Relaxed point defects in Li6Ga5N7 (R3m)

Each is one defect in a periodic cell, named by the atoms that it adds and removes. Nearby atoms may have rearranged, and its site needn't be the most stable one. Unless it was free, the lattice is the bulk crystal's, which may come from another functional.

One interstitial N atom (Ga35Li42N50, charge -2, atomic moments summing to 0.7 μB), loosely relaxed in r2SCAN:
127
Lattice="-6.5395 -5.6634 0 1.6349 -8.495 0 -3.2697 -1.8878 19.0905" pbc="T T T"
N -3.262 -11.33 0.032
N -4.919 -8.503 0.032
N -1.627 -8.5 0.028
N -1.631 -2.837 0.009
N -3.254 -5.707 0.062
N -6.5 -5.644 0.059
Ga -4.902 -10.391 0.648
Ga -1.625 -10.388 0.649
Ga 0.008 -7.553 0.647
Ga -1.629 -4.72 0.641
Ga -0.008 -1.884 0.648
Ga -3.269 -7.58 0.667
Ga -4.874 -4.716 0.67
Li -3.264 -11.325 2.203
Li -4.912 -8.501 2.191
Li -1.625 -8.501 2.201
Li -6.525 -5.659 2.187
Li -3.256 -5.681 2.193
Li 0.003 -5.668 2.194
Li -1.632 -2.837 2.197
N -4.904 -10.39 2.591
N -1.628 -10.387 2.594
N -6.54 -7.551 2.595
N -3.268 -7.569 2.607
N 0.006 -7.551 2.591
N -4.888 -4.72 2.61
N -1.626 -4.724 2.589
Li -4.899 -12.274 3.208
Li -3.271 -9.443 3.206
Li 0.007 -9.439 3.2
Li -4.902 -6.611 3.211
Li -1.632 -6.614 3.208
Li -3.263 -3.782 3.205
Li 0 -3.778 3.205
Li -4.906 -10.384 4.524
Li -1.633 -10.384 4.524
Li -3.27 -7.557 4.531
Li 0.004 -7.553 4.524
Li -6.54 -7.55 4.525
Li -4.898 -4.717 4.531
Li -1.633 -4.723 4.524
N -4.908 -12.27 5.584
N -6.543 -9.44 5.582
N -3.273 -9.44 5.585
N -0.003 -9.437 5.583
N -4.909 -6.608 5.586
N -1.638 -6.606 5.583
N -3.273 -3.775 5.585
Ga -6.545 -11.325 6.337
Ga -3.279 -11.323 6.338
Ga -4.913 -8.494 6.338
Ga -1.64 -8.492 6.336
Ga -6.546 -5.66 6.338
Ga -3.278 -5.661 6.337
Ga -1.642 -2.829 6.334
N -1.646 -2.827 8.247
N -6.55 -11.323 8.254
N -3.284 -11.321 8.255
N -4.915 -8.495 8.253
N -1.643 -8.485 8.252
N -6.55 -5.657 8.255
N -3.286 -5.658 8.253
Ga -4.915 -12.266 8.934
Ga -6.549 -9.44 8.921
Ga -3.271 -9.434 8.922
Ga -0.007 -9.435 8.919
Ga -4.918 -6.609 8.923
Ga -1.646 -6.596 8.925
Ga -3.282 -3.769 8.917
Li -6.546 -11.325 10.511
Li -3.288 -11.32 10.501
Li -4.913 -8.501 10.491
Li -1.637 -8.479 10.49
Li -6.552 -5.653 10.502
Li -3.286 -5.654 10.486
Li -1.645 -2.829 10.468
N -4.914 -12.266 10.844
N -6.558 -9.432 10.825
N -3.268 -9.428 10.825
N -8.183 -6.611 10.822
N -4.919 -6.613 10.827
N -1.653 -6.593 10.829
N -3.275 -3.762 10.822
Li -6.564 -13.224 11.55
Li -4.915 -10.356 11.548
Li -1.643 -10.376 11.488
Li -6.554 -7.55 11.495
Li -3.282 -7.542 11.514
Li -4.892 -4.723 11.525
Li -1.646 -4.711 11.512
Li -6.558 -9.422 12.822
Li -3.281 -9.425 12.811
Li -8.199 -6.624 12.817
Li -4.937 -6.603 12.822
Li -1.646 -6.605 12.821
Li -3.274 -3.74 12.816
Li -4.875 -12.284 12.865
N -6.732 -13.329 13.641
N -4.908 -10.159 13.635
N -4.741 -4.801 13.622
N -8.131 -10.379 13.855
N -1.656 -10.421 13.866
N -6.586 -7.514 13.861
N -3.283 -7.538 13.851
Ga -3.247 -5.653 14.55
Ga -6.425 -11.378 14.582
Ga -3.299 -11.319 14.644
Ga -8.177 -8.508 14.613
Ga -4.922 -8.464 14.553
Ga -1.661 -8.512 14.556
Ga -6.615 -5.639 14.649
N -4.828 -12.315 15.081
N -4.894 -8.528 16.525
N -1.612 -8.469 16.526
N -3.301 -5.663 16.515
N -6.59 -11.298 16.606
N -8.167 -8.516 16.563
N -3.144 -11.241 16.658
N -6.558 -5.815 16.66
Ga -4.879 -10.411 17.148
Ga -3.274 -7.553 17.12
Ga -4.959 -4.691 17.104
Ga -6.509 -13.213 17.153
Ga -8.215 -10.391 17.159
Ga -1.572 -10.333 17.196
Ga -6.528 -7.631 17.198
N -3.264 -7.556 19.088

One interstitial Ga atom (Ga36Li42N49, charge +3), loosely relaxed in r2SCAN:
127
Lattice="-6.5395 -5.6634 0 1.6349 -8.495 0 -3.2697 -1.8878 19.0905" pbc="T T T"
N -3.248 -11.323 0.004
N -4.882 -8.501 -0.002
N -6.535 -5.659 0.004
N -3.261 -5.671 0.001
N 0.002 -5.674 0
N -1.624 -2.82 -0.001
Ga -1.622 -10.401 0.519
Ga -3.282 -7.538 0.514
Ga 0.026 -7.541 0.521
Ga -4.906 -10.394 0.614
Ga -4.897 -4.717 0.612
Ga -1.629 -4.703 0.613
Ga 0.026 -1.891 0.613
Li -1.635 -8.49 1.738
Li -3.246 -11.319 2.138
Li -4.861 -8.511 2.146
Li -6.532 -5.661 2.136
Li -3.263 -5.672 2.129
Li -0.021 -5.68 2.15
Li -1.624 -2.798 2.148
N -4.934 -10.431 2.547
N -6.463 -7.563 2.547
N -1.647 -4.659 2.545
N -4.894 -4.72 2.553
N -1.621 -10.258 2.667
N -3.155 -7.612 2.667
N -0.096 -7.613 2.661
Li 0.012 -3.777 3.141
Li -4.862 -12.267 3.172
Li -3.458 -9.565 3.245
Li -4.905 -6.583 3.185
Li -1.656 -6.366 3.242
Li -3.273 -3.804 3.181
Li -1.402 -1.053 3.247
Ga -1.609 -8.495 3.726
Li -4.898 -4.717 4.541
Li -1.626 -10.642 4.63
Li -4.989 -10.425 4.557
Li -6.439 -7.623 4.552
Li -3.485 -7.443 4.637
Li 0.228 -7.394 4.626
Li -1.613 -4.614 4.557
N -3.22 -9.412 5.519
N -0.047 -9.408 5.501
N -1.63 -6.668 5.506
N -4.874 -12.247 5.597
N -6.534 -9.44 5.584
N -4.931 -6.603 5.593
N -3.257 -3.807 5.593
Ga -6.529 -11.309 6.384
Ga -3.266 -11.342 6.375
Ga -4.924 -8.497 6.386
Ga -1.635 -8.494 6.427
Ga -6.524 -5.652 6.367
Ga -3.288 -5.653 6.372
Ga -1.623 -2.846 6.38
N -6.552 -11.328 8.27
N -3.268 -11.316 8.267
N -4.897 -8.502 8.272
N -1.633 -8.495 8.296
N -6.547 -5.664 8.26
N -3.263 -5.667 8.264
N -1.631 -2.817 8.267
Ga -4.904 -12.271 8.932
Ga -6.538 -9.438 8.94
Ga -4.903 -6.608 8.932
Ga -3.265 -3.773 8.932
Ga -3.269 -9.443 8.955
Ga 0.011 -9.439 8.954
Ga -1.635 -6.604 8.953
Li -6.535 -11.327 10.499
Li -3.267 -11.327 10.495
Li -4.903 -8.493 10.497
Li -1.632 -8.495 10.498
Li -6.537 -5.661 10.5
Li -3.269 -5.662 10.495
Li -1.633 -2.83 10.503
N -4.902 -12.27 10.843
N -6.538 -9.438 10.848
N -4.902 -6.605 10.842
N -3.266 -3.774 10.842
N -3.269 -9.439 10.861
N -8.17 -6.607 10.859
N -1.633 -6.605 10.858
Li -6.537 -13.214 11.488
Li -4.9 -10.382 11.484
Li -1.632 -10.382 11.488
Li -3.267 -7.551 11.484
Li -6.534 -7.55 11.483
Li -4.899 -4.717 11.472
Li -1.631 -4.722 11.48
Li -4.898 -12.274 12.795
Li -6.54 -9.437 12.797
Li -3.265 -9.437 12.802
Li -8.17 -6.608 12.802
Li -4.901 -6.599 12.795
Li -1.637 -6.609 12.801
Li -3.262 -3.78 12.795
N -6.532 -13.216 13.864
N -8.171 -10.382 13.865
N -4.899 -10.383 13.866
N -1.626 -10.383 13.864
N -6.535 -7.55 13.863
N -3.262 -7.55 13.866
N -4.898 -4.722 13.863
Ga -6.534 -11.332 14.58
Ga -3.255 -11.33 14.579
Ga -8.165 -8.497 14.59
Ga -4.897 -8.491 14.58
Ga -1.623 -8.498 14.59
Ga -6.53 -5.665 14.59
Ga -3.261 -5.665 14.59
N -6.529 -11.332 16.529
N -3.253 -11.327 16.527
N -8.162 -8.502 16.542
N -4.898 -8.488 16.529
N -1.625 -8.5 16.541
N -6.525 -5.659 16.542
N -3.26 -5.669 16.543
Ga -6.535 -13.216 17.114
Ga -8.168 -10.39 17.111
Ga -4.895 -10.379 17.055
Ga -1.621 -10.386 17.115
Ga -3.262 -7.552 17.113
Ga -6.535 -7.544 17.111
Ga -4.889 -4.714 17.112
N -4.895 -10.384 19.024

One interstitial Ga atom (Ga36Li42N49, charge +1), loosely relaxed in r2SCAN:
127
Lattice="-6.5395 -5.6634 0 1.6349 -8.495 0 -3.2697 -1.8878 19.0905" pbc="T T T"
Ga -1.63 -10.42 0.527
Ga -3.299 -7.525 0.524
Ga 0.041 -7.531 0.526
Ga -4.909 -10.387 0.61
Ga -4.901 -4.716 0.613
Ga -1.629 -4.703 0.609
Ga 0.017 -1.888 0.611
Li -1.628 -8.487 1.666
Li -3.264 -11.324 2.138
Li -4.878 -8.509 2.135
Li -6.537 -5.667 2.146
Li -3.266 -5.657 2.129
Li -0.021 -5.672 2.141
Li -1.626 -2.798 2.139
N -4.942 -10.424 2.541
N -1.633 -10.294 2.544
N -6.473 -7.563 2.545
N -3.187 -7.589 2.536
N -0.072 -7.597 2.545
N -1.645 -4.66 2.54
N -4.899 -4.717 2.551
Li -4.896 -12.278 3.19
Li -4.881 -6.601 3.19
Li -3.272 -3.771 3.19
Li 0.005 -3.774 3.183
Li -3.463 -9.552 3.251
Li -1.652 -6.373 3.254
Li -1.413 -1.068 3.307
Ga -1.62 -8.5 3.624
Li -4.98 -10.431 4.612
Li -6.427 -7.604 4.618
Li -4.894 -4.719 4.571
Li -1.625 -4.623 4.608
Li -1.664 -10.543 4.673
Li -3.378 -7.476 4.688
Li 0.134 -7.454 4.676
N -4.906 -12.291 5.63
N -6.534 -9.443 5.617
N -4.867 -6.604 5.624
N -3.279 -3.758 5.627
N -3.372 -9.504 5.668
N 0.123 -9.502 5.661
N -1.625 -6.482 5.667
Ga -1.625 -8.498 6.26
Ga -6.552 -11.296 6.42
Ga -3.314 -11.345 6.41
Ga -4.916 -8.522 6.42
Ga -6.495 -5.692 6.404
Ga -3.253 -5.616 6.405
Ga -1.599 -2.834 6.411
N -1.631 -8.497 8.224
N -6.525 -11.32 8.324
N -3.269 -11.338 8.318
N -4.912 -8.488 8.323
N -6.526 -5.658 8.315
N -3.275 -5.657 8.315
N -1.632 -2.844 8.318
Ga -3.253 -9.436 8.921
Ga -0.003 -9.434 8.921
Ga -1.631 -6.622 8.92
Ga -4.897 -12.275 8.96
Ga -6.535 -9.439 8.967
Ga -4.899 -6.605 8.957
Ga -3.265 -3.778 8.956
Li -6.538 -11.33 10.487
Li -3.266 -11.325 10.486
Li -4.896 -8.498 10.484
Li -1.629 -8.497 10.491
Li -6.536 -5.667 10.486
Li -3.261 -5.664 10.484
Li -1.63 -2.828 10.487
N -3.259 -9.437 10.85
N -8.173 -6.605 10.85
N -1.63 -6.615 10.849
N -4.899 -12.271 10.878
N -6.534 -9.44 10.882
N -4.899 -6.607 10.876
N -3.264 -3.776 10.875
Li -6.532 -13.216 11.47
Li -4.898 -10.384 11.478
Li -1.628 -10.385 11.469
Li -6.532 -7.551 11.477
Li -3.265 -7.551 11.466
Li -4.897 -4.719 11.484
Li -1.629 -4.722 11.477
Li -4.9 -12.274 12.79
Li -6.537 -9.439 12.791
Li -3.259 -9.436 12.777
Li -8.171 -6.608 12.779
Li -4.898 -6.605 12.788
Li -1.633 -6.616 12.776
Li -3.258 -3.774 12.787
N -6.535 -13.218 13.852
N -8.17 -10.382 13.851
N -4.898 -10.382 13.856
N -1.624 -10.382 13.853
N -3.26 -7.55 13.851
N -6.535 -7.548 13.854
N -4.898 -4.721 13.854
Ga -6.536 -11.332 14.564
Ga -3.255 -11.33 14.563
Ga -8.162 -8.496 14.575
Ga -4.894 -8.492 14.564
Ga -1.626 -8.498 14.576
Ga -6.53 -5.664 14.575
Ga -3.259 -5.665 14.571
N -6.537 -11.335 16.501
N -3.249 -11.329 16.5
N -8.163 -8.495 16.516
N -4.896 -8.49 16.501
N -1.628 -8.494 16.517
N -6.529 -5.662 16.517
N -3.258 -5.662 16.511
Ga -4.897 -10.384 17.047
Ga -6.535 -13.216 17.107
Ga -8.167 -10.384 17.103
Ga -1.623 -10.382 17.106
Ga -6.53 -7.545 17.106
Ga -3.269 -7.544 17.103
Ga -4.892 -4.716 17.101
N -4.896 -10.384 18.971
N -6.539 -13.219 19.061
N -8.168 -10.39 19.054
N -9.794 -7.552 19.059
N -6.533 -7.538 19.058
N -3.266 -7.546 19.055
N -4.889 -4.715 19.054

One interstitial Ga atom (Ga36Li42N49, charge +2, atomic moments summing to 0.8 μB), loosely relaxed in r2SCAN:
127
Lattice="-6.5395 -5.6634 0 1.6349 -8.495 0 -3.2697 -1.8878 19.0905" pbc="T T T"
Ga -1.627 -10.413 0.519
Ga -3.293 -7.532 0.518
Ga 0.035 -7.536 0.519
Ga -4.908 -10.389 0.614
Ga -4.899 -4.717 0.614
Ga -1.629 -4.706 0.612
Ga 0.02 -1.89 0.614
Li -1.632 -8.491 1.671
Li -3.26 -11.325 2.136
Li -4.869 -8.512 2.144
Li -6.532 -5.663 2.138
Li -3.264 -5.664 2.131
Li -0.023 -5.678 2.145
Li -1.624 -2.8 2.142
N -4.941 -10.431 2.546
N -6.467 -7.563 2.547
N -1.648 -4.658 2.545
N -1.628 -10.276 2.596
N -3.171 -7.601 2.593
N -0.085 -7.607 2.594
N -4.897 -4.719 2.553
Li -4.884 -12.277 3.191
Li -4.895 -6.591 3.194
Li -3.276 -3.786 3.189
Li 0.008 -3.775 3.167
Li -3.47 -9.574 3.266
Li -1.652 -6.359 3.265
Li -1.403 -1.059 3.27
Ga -1.623 -8.498 3.615
Li -4.994 -10.433 4.593
Li -6.438 -7.611 4.592
Li -4.896 -4.718 4.563
Li -1.619 -4.609 4.59
Li -1.623 -10.58 4.656
Li -3.426 -7.462 4.662
Li 0.167 -7.439 4.659
N -4.895 -12.272 5.612
N -3.308 -9.464 5.603
N 0.049 -9.465 5.6
N -6.534 -9.441 5.605
N -4.896 -6.602 5.609
N -1.627 -6.559 5.603
N -3.267 -3.778 5.611
Ga -1.632 -8.495 6.344
Ga -6.545 -11.304 6.403
Ga -3.292 -11.342 6.39
Ga -4.917 -8.51 6.401
Ga -6.511 -5.675 6.389
Ga -3.266 -5.633 6.39
Ga -1.608 -2.836 6.401
N -6.536 -11.322 8.298
N -3.269 -11.327 8.292
N -4.905 -8.494 8.297
N -1.633 -8.495 8.258
N -6.535 -5.661 8.29
N -3.268 -5.66 8.291
N -1.63 -2.831 8.297
Ga -4.899 -12.272 8.946
Ga -3.261 -9.439 8.937
Ga 0.003 -9.435 8.937
Ga -4.899 -6.605 8.945
Ga -1.632 -6.612 8.936
Ga -3.266 -3.775 8.945
Ga -6.535 -9.438 8.956
Li -6.536 -11.328 10.491
Li -3.266 -11.325 10.49
Li -4.898 -8.495 10.49
Li -1.63 -8.495 10.492
Li -6.536 -5.663 10.491
Li -3.264 -5.662 10.489
Li -1.631 -2.829 10.492
N -4.9 -12.27 10.861
N -6.535 -9.438 10.867
N -3.263 -9.438 10.854
N -8.171 -6.605 10.853
N -4.9 -6.606 10.86
N -1.631 -6.61 10.853
N -3.265 -3.775 10.86
Li -6.534 -13.215 11.477
Li -4.898 -10.383 11.479
Li -1.629 -10.383 11.476
Li -3.264 -7.551 11.474
Li -6.533 -7.55 11.478
Li -4.897 -4.718 11.477
Li -1.629 -4.721 11.476
Li -4.899 -12.274 12.79
Li -6.537 -9.437 12.793
Li -3.261 -9.437 12.788
Li -8.169 -6.607 12.789
Li -4.899 -6.602 12.789
Li -1.634 -6.612 12.786
Li -3.259 -3.777 12.789
N -6.533 -13.218 13.86
N -8.17 -10.382 13.86
N -4.898 -10.383 13.862
N -1.624 -10.382 13.86
N -6.535 -7.548 13.86
N -3.26 -7.55 13.859
N -4.898 -4.722 13.86
Ga -6.535 -11.332 14.57
Ga -3.254 -11.33 14.57
Ga -8.162 -8.497 14.584
Ga -4.895 -8.49 14.57
Ga -1.624 -8.498 14.584
Ga -6.53 -5.665 14.584
Ga -3.26 -5.665 14.581
N -6.533 -11.333 16.513
N -3.251 -11.329 16.513
N -8.162 -8.5 16.532
N -4.896 -8.487 16.514
N -1.626 -8.499 16.531
N -6.529 -5.66 16.532
N -3.26 -5.665 16.529
Ga -4.896 -10.381 17.043
Ga -6.537 -13.214 17.109
Ga -8.167 -10.389 17.106
Ga -1.623 -10.386 17.109
Ga -6.532 -7.545 17.107
Ga -3.264 -7.548 17.106
Ga -4.891 -4.715 17.105
N -4.896 -10.384 18.985
N -6.529 -13.216 19.078
N -8.162 -10.389 19.072
N -3.266 -7.554 19.073
N -9.798 -7.55 19.077
N -6.532 -7.549 19.076
N -4.892 -4.714 19.072

N in place of one Li atom (Ga35Li41N50, charge +2), loosely relaxed in r2SCAN:
126
Lattice="-6.5395 -5.6634 0 1.6349 -8.495 0 -3.2697 -1.8878 19.0905" pbc="T T T"
N -3.272 -11.32 0.006
N -4.905 -8.499 0.008
N -1.635 -8.5 0.01
N 1.633 -8.49 0.011
N -3.268 -5.661 0.006
N 0.009 -5.661 0.006
N -1.628 -2.829 0.012
Ga -1.636 -10.384 0.647
Ga -3.273 -7.549 0.64
Ga -0.004 -7.547 0.644
Ga -4.906 -4.712 0.642
Ga -1.632 -4.718 0.641
Ga 0.001 -1.884 0.647
Ga -4.904 -10.38 0.651
Li -3.271 -11.324 2.188
Li -4.905 -8.495 2.186
Li -1.638 -8.5 2.176
Li -6.541 -5.658 2.18
Li -3.273 -5.658 2.172
Li 0.004 -5.659 2.183
Li -1.632 -2.83 2.181
N -4.905 -10.381 2.582
N -1.635 -10.383 2.578
N -6.538 -7.547 2.58
N -3.271 -7.549 2.573
N -0.004 -7.549 2.576
N -4.905 -4.717 2.574
N -1.634 -4.719 2.574
Li -4.905 -6.604 3.147
Li -1.638 -6.605 3.121
Li -4.906 -12.273 3.159
Li -3.274 -9.435 3.163
Li -0.001 -9.435 3.154
Li -3.267 -3.773 3.154
Li -0.003 -3.773 3.159
Li -4.915 -10.403 4.49
Li -1.647 -10.366 4.488
Li -6.539 -7.544 4.495
Li -3.25 -7.534 4.486
Li -0.022 -7.532 4.488
Li -4.882 -4.716 4.486
Li -1.642 -4.743 4.488
N -4.916 -12.25 5.614
N -6.54 -9.438 5.631
N -3.25 -9.438 5.612
N -0.002 -9.439 5.632
N -4.906 -6.604 5.632
N -1.637 -6.604 5.648
N -3.284 -3.792 5.614
Ga -6.552 -11.318 6.327
Ga -3.275 -11.323 6.31
Ga -4.885 -8.503 6.276
Ga -1.634 -8.486 6.324
Ga -3.276 -5.667 6.329
Ga -6.546 -5.631 6.28
Ga -1.663 -2.845 6.279
N -4.87 -8.512 8.236
N -6.549 -5.616 8.241
N -1.676 -2.855 8.24
N -6.566 -11.278 8.305
N -3.273 -11.322 8.263
N -1.588 -8.493 8.299
N -3.307 -5.704 8.307
Ga -6.537 -9.377 8.743
Ga -4.965 -6.636 8.742
Ga -1.59 -0.975 8.742
Ga -4.918 -12.192 8.893
Ga -3.198 -9.463 8.89
Ga -1.638 -6.605 8.929
Ga -3.334 -3.823 8.894
Li -4.771 -8.546 10.334
Li -6.565 -5.521 10.336
Li -1.748 -2.923 10.335
Li -3.27 -11.321 10.497
Li -6.57 -11.241 10.465
Li -1.546 -8.512 10.459
Li -3.338 -5.731 10.464
N -6.526 -9.052 10.771
N -7.865 -6.806 10.769
N -5.258 -6.794 10.777
N -4.948 -12.195 10.851
N -3.184 -9.434 10.851
N -1.638 -6.604 10.878
N -3.317 -3.847 10.853
N -6.539 -7.554 11.16
Li -6.506 -13.16 11.626
Li -1.602 -10.443 11.609
Li -4.862 -10.324 11.61
Li -3.219 -7.618 11.633
Li -4.978 -4.697 11.615
Li -1.715 -4.723 11.631
Li -6.55 -9.089 12.785
Li -7.863 -6.776 12.781
Li -5.181 -6.783 12.795
Li -4.918 -12.227 12.886
Li -3.235 -9.455 12.887
Li -1.628 -6.604 12.883
Li -3.301 -3.794 12.886
N -6.519 -13.209 13.819
N -8.184 -10.367 13.815
N -4.898 -10.356 13.82
N -1.612 -10.398 13.822
N -3.273 -7.565 13.816
N -4.927 -4.726 13.82
N -6.536 -7.551 14.077
Ga -6.541 -11.278 14.597
Ga -3.265 -11.327 14.621
Ga -1.586 -8.512 14.595
Ga -3.299 -5.691 14.595
Ga -8.183 -8.508 14.674
Ga -4.881 -8.502 14.672
Ga -6.537 -5.645 14.672
N -6.536 -11.309 16.52
N -3.265 -11.326 16.53
N -1.615 -8.5 16.519
N -3.277 -5.67 16.519
N -8.187 -8.508 16.575
N -4.878 -8.501 16.574
N -6.539 -5.641 16.574
Ga -6.542 -13.193 17.173
Ga -8.186 -10.392 17.175
Ga -4.901 -10.382 17.181
Ga -1.638 -10.379 17.18
Ga -3.25 -7.551 17.173
Ga -6.537 -7.548 17.167
Ga -4.901 -4.713 17.181

N in place of one Li atom (Ga35Li41N50, charge -2), loosely relaxed in r2SCAN:
126
Lattice="-6.5395 -5.6634 0 1.6349 -8.495 0 -3.2697 -1.8878 19.0905" pbc="T T T"
N -3.286 -11.325 0.027
N -4.909 -8.499 0.035
N -1.651 -8.508 0.037
N 1.625 -8.499 0.03
N -3.283 -5.67 0.016
N -0.004 -5.675 0.027
N -1.644 -2.837 0.037
Ga -4.92 -10.386 0.664
Ga -1.651 -10.393 0.667
Ga -3.284 -7.551 0.664
Ga -0.016 -7.56 0.661
Ga -4.918 -4.721 0.656
Ga -1.649 -4.73 0.653
Ga -0.012 -1.892 0.663
Li -3.291 -11.333 2.21
Li -4.92 -8.503 2.209
Li -1.657 -8.509 2.203
Li -6.557 -5.673 2.203
Li -3.292 -5.668 2.203
Li -0.017 -5.674 2.198
Li -1.65 -2.842 2.199
N -4.925 -10.393 2.586
N -1.655 -10.395 2.587
N -6.557 -7.56 2.588
N -3.289 -7.556 2.589
N -0.022 -7.563 2.584
N -4.923 -4.726 2.583
N -1.653 -4.732 2.578
Li -4.93 -12.288 3.217
Li -0.028 -9.451 3.222
Li -3.294 -9.449 3.229
Li -4.928 -6.613 3.225
Li -1.66 -6.615 3.201
Li -3.287 -3.784 3.215
Li -0.021 -3.791 3.218
Li -4.931 -10.432 4.509
Li -1.674 -10.4 4.517
Li -6.581 -7.572 4.513
Li -3.289 -7.551 4.517
Li -0.062 -7.557 4.508
Li -4.921 -4.713 4.517
Li -1.648 -4.738 4.51
N -4.936 -12.272 5.513
N -6.59 -9.473 5.509
N -3.3 -9.474 5.506
N -0.056 -9.458 5.508
N -4.934 -6.621 5.534
N -1.667 -6.629 5.524
N -3.309 -3.787 5.523
Ga -4.944 -8.548 6.247
Ga -6.609 -5.662 6.248
Ga -6.576 -11.358 6.313
Ga -3.307 -11.345 6.326
Ga -1.697 -8.514 6.302
Ga -3.28 -5.655 6.289
Ga -1.68 -2.849 6.29
N -4.97 -8.562 8.131
N -6.632 -5.674 8.132
N -6.577 -11.394 8.215
N -3.313 -11.351 8.243
N -1.74 -8.515 8.205
N -3.285 -5.647 8.189
N -1.683 -2.845 8.188
Ga -4.965 -6.638 8.634
Ga -4.917 -12.345 8.923
Ga -6.594 -9.491 8.856
Ga -3.372 -9.457 8.931
Ga -0.086 -9.446 8.862
Ga -1.682 -6.65 8.895
Ga -3.288 -3.745 8.934
Li -6.569 -11.405 10.422
N -4.725 -6.498 10.444
Li -3.156 -5.579 10.391
Li -1.76 -8.489 10.482
Li -5.08 -8.381 10.477
Li -6.535 -5.868 10.475
Li -1.536 -2.768 10.538
Li -3.281 -11.353 10.568
N -6.669 -15.062 10.72
N -6.567 -9.552 10.716
N -4.917 -12.352 10.833
N -3.374 -9.438 10.845
N -1.663 -6.622 10.844
N -3.244 -3.748 10.869
Li -4.994 -10.416 11.443
Li -6.583 -13.274 11.461
Li -3.46 -7.472 11.466
Li -4.923 -4.911 11.453
Li -1.588 -10.325 11.563
Li -1.541 -4.691 11.577
N -5.407 -6.884 11.661
Li -6.173 -8.592 12.338
Li -7.274 -6.722 12.34
Li -4.873 -12.338 12.785
Li -3.335 -9.408 12.791
Li -1.686 -6.64 12.798
Li -3.31 -3.799 12.809
Li -4.867 -6.577 13.293
N -6.519 -13.176 13.899
N -8.201 -10.382 13.909
N -4.868 -10.377 13.908
N -1.655 -10.4 13.913
N -3.231 -7.548 14.015
N -4.884 -4.699 14.03
N -6.531 -7.543 14.119
Ga -6.53 -11.26 14.559
Ga -8.168 -8.487 14.59
Ga -1.573 -8.525 14.587
Ga -3.253 -11.318 14.655
Ga -4.892 -8.544 14.68
Ga -6.578 -5.628 14.68
Ga -3.21 -5.641 14.698
N -6.544 -11.312 16.548
N -3.268 -11.313 16.602
N -8.191 -8.506 16.57
N -4.89 -8.512 16.615
N -1.606 -8.499 16.566
N -3.263 -5.664 16.625
N -6.541 -5.649 16.615
Ga -6.541 -13.195 17.175
Ga -8.17 -10.37 17.185
Ga -4.913 -10.393 17.189
Ga -1.627 -10.379 17.177
Ga -6.553 -7.557 17.151
Ga -3.252 -7.565 17.171
Ga -4.907 -4.706 17.187
